Relaxed structures from a DFT study of the reaction Si2H6(g) → Si2H5* + H* (dissociative adsorption) at the two atoms of one dimer (bare Si and bare Si) on clean Si(001)-2×1, strained by −3.0% in its plane

They can include metastable forms and reference structures, such as a clean host or a free molecule. Learned potentials proposed many of the starting structures, and made any amorphous part.

A slab (H38Si114), relaxed in r2SCAN+rVV10 with the first 64 atoms held:
152
Lattice="14.9135 0 0 0 14.9135 0 0 0 27.5" pbc="T T F"
H 1.864 0.753 6
H 5.593 0.753 6
H 9.321 0.753 6
H 13.049 0.753 6
H 1.864 2.975 6
H 5.593 2.975 6
H 9.321 2.975 6
H 13.049 2.975 6
H 1.864 4.482 6
H 5.593 4.482 6
H 9.321 4.482 6
H 13.049 4.482 6
H 1.864 6.704 6
H 5.593 6.704 6
H 9.321 6.704 6
H 13.049 6.704 6
H 1.864 8.21 6
H 5.593 8.21 6
H 9.321 8.21 6
H 13.049 8.21 6
H 1.864 10.432 6
H 5.593 10.432 6
H 9.321 10.432 6
H 13.049 10.432 6
H 1.864 11.938 6
H 5.593 11.938 6
H 9.321 11.938 6
H 13.049 11.938 6
H 1.864 14.16 6
H 5.593 14.16 6
H 9.321 14.16 6
H 13.049 14.16 6
Si 1.864 1.864 6.993
Si 5.593 1.864 6.993
Si 9.321 1.864 6.993
Si 13.049 1.864 6.993
Si 1.864 5.593 6.993
Si 5.593 5.593 6.993
Si 9.321 5.593 6.993
Si 13.049 5.593 6.993
Si 1.864 9.321 6.993
Si 5.593 9.321 6.993
Si 9.321 9.321 6.993
Si 13.049 9.321 6.993
Si 1.864 13.049 6.993
Si 5.593 13.049 6.993
Si 9.321 13.049 6.993
Si 13.049 13.049 6.993
Si 0 1.864 8.38
Si 3.728 1.864 8.38
Si 7.457 1.864 8.38
Si 11.185 1.864 8.38
Si 0 5.593 8.38
Si 3.728 5.593 8.38
Si 7.457 5.593 8.38
Si 11.185 5.593 8.38
Si 0 9.321 8.38
Si 3.728 9.321 8.38
Si 7.457 9.321 8.38
Si 11.185 9.321 8.38
Si 0 13.049 8.38
Si 3.728 13.049 8.38
Si 7.457 13.049 8.38
Si 11.185 13.049 8.38
Si 3.746 0 9.766
Si 7.397 0 9.771
Si 11.202 0 9.767
Si 14.85 0 9.77
Si 3.791 3.728 9.769
Si 7.438 3.726 9.763
Si 11.243 3.728 9.771
Si 14.893 3.728 9.766
Si 3.749 7.458 9.763
Si 7.396 7.458 9.767
Si 11.204 7.457 9.765
Si 14.852 7.458 9.769
Si 3.791 11.185 9.77
Si 7.44 11.186 9.766
Si 11.244 11.184 9.772
Si 14.893 11.185 9.768
Si 1.84 0.002 11.065
Si 9.3 -0.001 11.07
Si 1.887 3.728 11.062
Si 9.338 3.726 11.066
Si 1.844 7.461 11.059
Si 9.298 7.456 11.06
Si 1.887 11.186 11.065
Si 9.341 11.181 11.071
Si 5.562 0 11.246
Si 13.018 0 11.248
Si 5.625 3.727 11.243
Si 13.078 3.728 11.246
Si 5.564 7.458 11.243
Si 13.02 7.457 11.245
Si 5.625 11.186 11.245
Si 13.077 11.183 11.249
Si 1.863 1.867 12.431
Si 9.323 1.864 12.433
Si 1.873 5.596 12.417
Si 9.316 5.592 12.419
Si 1.868 9.32 12.429
Si 9.323 9.315 12.428
Si 9.323 13.047 12.432
Si 1.864 13.051 12.427
Si 5.593 1.864 12.677
Si 13.047 1.864 12.679
Si 5.604 5.592 12.668
Si 13.045 5.593 12.674
Si 5.605 9.322 12.673
Si 13.043 9.318 12.682
Si 5.596 13.05 12.677
Si 13.047 13.049 12.678
Si 0.085 1.744 13.983
Si 7.544 1.747 13.981
Si 3.641 1.986 13.98
Si 11.098 1.985 13.988
Si 3.651 5.472 13.966
Si 11.078 5.487 13.951
Si 0.095 5.705 13.957
Si 7.548 5.727 13.977
Si 0.087 9.202 13.976
Si 7.552 9.188 13.98
Si 3.652 9.448 13.974
Si 11.081 9.424 13.971
Si 3.642 12.936 13.976
Si 11.099 12.931 13.986
Si 0.087 13.165 13.978
Si 7.546 13.166 13.983
Si 2.74 0.004 14.724
Si 10.196 0.001 14.729
Si 0.99 3.726 14.721
Si 8.434 3.737 14.715
Si 2.768 7.459 14.711
Si 0.99 11.183 14.722
Si 8.443 11.177 14.717
Si 10.27 7.451 14.883
Si 7.992 0.001 15.517
Si 3.197 3.736 15.514
Si 10.639 3.749 15.498
Si 0.561 7.447 15.488
Si 7.972 7.455 15.544
Si 3.194 11.189 15.512
Si 10.646 11.175 15.506
Si 0.536 14.91 15.516
H 10.985 7.239 16.51
H 13.657 4.962 16.689
H 12.815 8.743 16.941
Si 12.081 7.61 17.544
Si 13.291 5.646 17.953
H 14.51 6.014 18.716
H 11.278 8.069 18.704
H 12.434 4.757 18.775

A slab (H38Si114), relaxed in r2SCAN+rVV10 with the first 64 atoms held:
152
Lattice="14.9135 0 0 0 14.9135 0 0 0 27.5" pbc="T T F"
H 1.864 0.753 6
H 5.593 0.753 6
H 9.321 0.753 6
H 13.049 0.753 6
H 1.864 2.975 6
H 5.593 2.975 6
H 9.321 2.975 6
H 13.049 2.975 6
H 1.864 4.482 6
H 5.593 4.482 6
H 9.321 4.482 6
H 13.049 4.482 6
H 1.864 6.704 6
H 5.593 6.704 6
H 9.321 6.704 6
H 13.049 6.704 6
H 1.864 8.21 6
H 5.593 8.21 6
H 9.321 8.21 6
H 13.049 8.21 6
H 1.864 10.432 6
H 5.593 10.432 6
H 9.321 10.432 6
H 13.049 10.432 6
H 1.864 11.938 6
H 5.593 11.938 6
H 9.321 11.938 6
H 13.049 11.938 6
H 1.864 14.16 6
H 5.593 14.16 6
H 9.321 14.16 6
H 13.049 14.16 6
Si 1.864 1.864 6.993
Si 5.593 1.864 6.993
Si 9.321 1.864 6.993
Si 13.049 1.864 6.993
Si 1.864 5.593 6.993
Si 5.593 5.593 6.993
Si 9.321 5.593 6.993
Si 13.049 5.593 6.993
Si 1.864 9.321 6.993
Si 5.593 9.321 6.993
Si 9.321 9.321 6.993
Si 13.049 9.321 6.993
Si 1.864 13.049 6.993
Si 5.593 13.049 6.993
Si 9.321 13.049 6.993
Si 13.049 13.049 6.993
Si 0 1.864 8.38
Si 3.728 1.864 8.38
Si 7.457 1.864 8.38
Si 11.185 1.864 8.38
Si 0 5.593 8.38
Si 3.728 5.593 8.38
Si 7.457 5.593 8.38
Si 11.185 5.593 8.38
Si 0 9.321 8.38
Si 3.728 9.321 8.38
Si 7.457 9.321 8.38
Si 11.185 9.321 8.38
Si 0 13.049 8.38
Si 3.728 13.049 8.38
Si 7.457 13.049 8.38
Si 11.185 13.049 8.38
Si 3.747 0 9.765
Si 7.397 0 9.771
Si 14.849 0 9.77
Si 3.792 3.729 9.768
Si 7.44 3.73 9.765
Si 11.249 3.728 9.768
Si 14.894 3.729 9.766
Si 3.749 7.456 9.765
Si 7.399 7.456 9.771
Si 11.207 7.457 9.764
Si 14.851 7.456 9.771
Si 3.789 11.186 9.768
Si 7.439 11.186 9.766
Si 11.245 11.186 9.771
Si 14.893 11.186 9.766
Si 11.203 14.912 9.765
Si 1.84 -0.001 11.063
Si 9.3 0.001 11.067
Si 1.889 3.729 11.062
Si 9.347 3.732 11.061
Si 1.843 7.456 11.063
Si 9.305 7.454 11.065
Si 1.885 11.186 11.062
Si 9.342 11.189 11.067
Si 5.563 0.001 11.245
Si 13.017 -0.001 11.246
Si 5.622 3.73 11.244
Si 13.079 3.727 11.246
Si 5.564 7.455 11.246
Si 13.019 7.453 11.247
Si 5.621 11.188 11.243
Si 13.078 11.185 11.247
Si 1.864 1.865 12.425
Si 9.321 1.868 12.419
Si 1.869 5.592 12.428
Si 9.329 5.595 12.427
Si 1.862 9.321 12.424
Si 9.32 9.32 12.424
Si 1.862 13.049 12.426
Si 9.316 13.052 12.435
Si 5.593 1.866 12.674
Si 13.04 1.862 12.676
Si 5.597 5.592 12.677
Si 13.041 5.589 12.679
Si 5.587 9.324 12.669
Si 13.047 9.319 12.675
Si 13.044 13.048 12.679
Si 5.591 13.05 12.675
Si 0.083 1.74 13.972
Si 7.558 1.76 13.951
Si 3.642 1.979 13.974
Si 11.087 1.986 13.975
Si 3.647 5.472 13.98
Si 11.096 5.451 13.992
Si 0.087 5.709 13.971
Si 7.564 5.705 13.953
Si 0.086 9.201 13.976
Si 7.538 9.215 13.966
Si 3.638 9.439 13.974
Si 11.094 9.433 13.975
Si 3.64 12.928 13.977
Si 11.094 12.929 13.987
Si 0.085 13.165 13.977
Si 7.536 13.176 13.987
Si 10.186 0.002 14.716
Si 0.981 3.723 14.715
Si 10.201 7.445 14.713
Si 2.74 7.455 14.718
Si 0.989 11.183 14.72
Si 8.441 11.194 14.722
Si 2.739 14.911 14.72
Si 8.356 3.731 14.883
Si 7.981 0.023 15.502
Si 3.185 3.723 15.509
Si 10.652 3.711 15.542
Si 0.536 7.453 15.51
Si 7.99 7.463 15.485
Si 3.192 11.183 15.514
Si 10.644 11.177 15.514
Si 0.535 14.912 15.511
H 7.531 3.544 16.448
H 5.867 5.23 16.898
Si 6.902 4.419 17.575
H 9.76 5.838 17.791
H 6.273 3.352 18.392
Si 8.614 5.571 18.687
H 8.042 6.834 19.211
H 9.056 4.71 19.814

A slab (H38Si114), relaxed in r2SCAN+rVV10 with the first 64 atoms held:
152
Lattice="14.9135 0 0 0 14.9135 0 0 0 27.5" pbc="T T F"
H 1.864 0.753 6
H 5.593 0.753 6
H 9.321 0.753 6
H 13.049 0.753 6
H 1.864 2.975 6
H 5.593 2.975 6
H 9.321 2.975 6
H 13.049 2.975 6
H 1.864 4.482 6
H 5.593 4.482 6
H 9.321 4.482 6
H 13.049 4.482 6
H 1.864 6.704 6
H 5.593 6.704 6
H 9.321 6.704 6
H 13.049 6.704 6
H 1.864 8.21 6
H 5.593 8.21 6
H 9.321 8.21 6
H 13.049 8.21 6
H 1.864 10.432 6
H 5.593 10.432 6
H 9.321 10.432 6
H 13.049 10.432 6
H 1.864 11.938 6
H 5.593 11.938 6
H 9.321 11.938 6
H 13.049 11.938 6
H 1.864 14.16 6
H 5.593 14.16 6
H 9.321 14.16 6
H 13.049 14.16 6
Si 1.864 1.864 6.993
Si 5.593 1.864 6.993
Si 9.321 1.864 6.993
Si 13.049 1.864 6.993
Si 1.864 5.593 6.993
Si 5.593 5.593 6.993
Si 9.321 5.593 6.993
Si 13.049 5.593 6.993
Si 1.864 9.321 6.993
Si 5.593 9.321 6.993
Si 9.321 9.321 6.993
Si 13.049 9.321 6.993
Si 1.864 13.049 6.993
Si 5.593 13.049 6.993
Si 9.321 13.049 6.993
Si 13.049 13.049 6.993
Si 0 1.864 8.38
Si 3.728 1.864 8.38
Si 7.457 1.864 8.38
Si 11.185 1.864 8.38
Si 0 5.593 8.38
Si 3.728 5.593 8.38
Si 7.457 5.593 8.38
Si 11.185 5.593 8.38
Si 0 9.321 8.38
Si 3.728 9.321 8.38
Si 7.457 9.321 8.38
Si 11.185 9.321 8.38
Si 0 13.049 8.38
Si 3.728 13.049 8.38
Si 7.457 13.049 8.38
Si 11.185 13.049 8.38
Si 3.749 0 9.766
Si 7.398 0 9.771
Si 11.204 0 9.766
Si 14.852 0 9.77
Si 3.789 3.728 9.769
Si 7.437 3.727 9.763
Si 11.244 3.729 9.772
Si 14.893 3.729 9.767
Si 3.746 7.457 9.765
Si 7.394 7.457 9.767
Si 11.204 7.457 9.765
Si 14.852 7.457 9.769
Si 3.792 11.185 9.77
Si 7.44 11.187 9.765
Si 11.245 11.185 9.772
Si 14.895 11.185 9.766
Si 1.843 0 11.063
Si 9.301 -0.001 11.069
Si 1.885 3.73 11.064
Si 9.338 3.727 11.065
Si 1.841 7.457 11.064
Si 9.297 7.456 11.059
Si 1.888 11.185 11.064
Si 9.341 11.184 11.069
Si 5.564 -0.001 11.246
Si 13.019 0.001 11.247
Si 5.624 3.727 11.243
Si 13.078 3.731 11.249
Si 5.562 7.458 11.243
Si 13.02 7.456 11.246
Si 5.626 11.187 11.244
Si 13.08 11.184 11.247
Si 1.865 1.865 12.427
Si 9.323 1.865 12.43
Si 1.865 5.593 12.43
Si 9.316 5.592 12.42
Si 1.868 9.321 12.429
Si 9.32 9.317 12.423
Si 1.866 13.049 12.427
Si 9.325 13.048 12.434
Si 5.595 1.864 12.675
Si 13.048 1.865 12.678
Si 5.6 5.592 12.668
Si 13.046 5.595 12.681
Si 5.604 9.323 12.672
Si 13.049 9.319 12.677
Si 5.598 13.049 12.678
Si 13.051 13.05 12.676
Si 0.088 1.745 13.977
Si 7.546 1.746 13.98
Si 3.643 1.984 13.976
Si 11.098 1.985 13.984
Si 3.65 5.472 13.971
Si 11.076 5.487 13.955
Si 0.087 5.711 13.98
Si 7.546 5.724 13.974
Si 0.09 9.204 13.977
Si 7.551 9.192 13.979
Si 3.652 9.448 13.972
Si 11.084 9.427 13.957
Si 3.644 12.933 13.977
Si 11.104 12.931 13.985
Si 0.089 13.168 13.978
Si 7.549 13.164 13.985
Si 2.742 0.002 14.723
Si 10.199 0 14.728
Si 0.99 3.727 14.72
Si 8.437 3.737 14.714
Si 2.768 7.46 14.715
Si 0.988 11.186 14.724
Si 8.451 11.177 14.719
Si 10.269 7.458 14.871
Si 0.538 0 15.515
Si 7.995 0.001 15.517
Si 3.195 3.731 15.512
Si 10.641 3.744 15.499
Si 0.567 7.459 15.505
Si 7.971 7.455 15.538
Si 3.194 11.187 15.514
Si 10.658 11.169 15.501
H 10.939 7.54 16.517
H 12.792 6.051 16.948
Si 11.989 7.122 17.576
H 12.779 8.362 17.759
H 9.784 5.382 19.013
Si 10.693 6.479 19.412
H 9.92 7.657 19.872
H 11.606 6.025 20.49
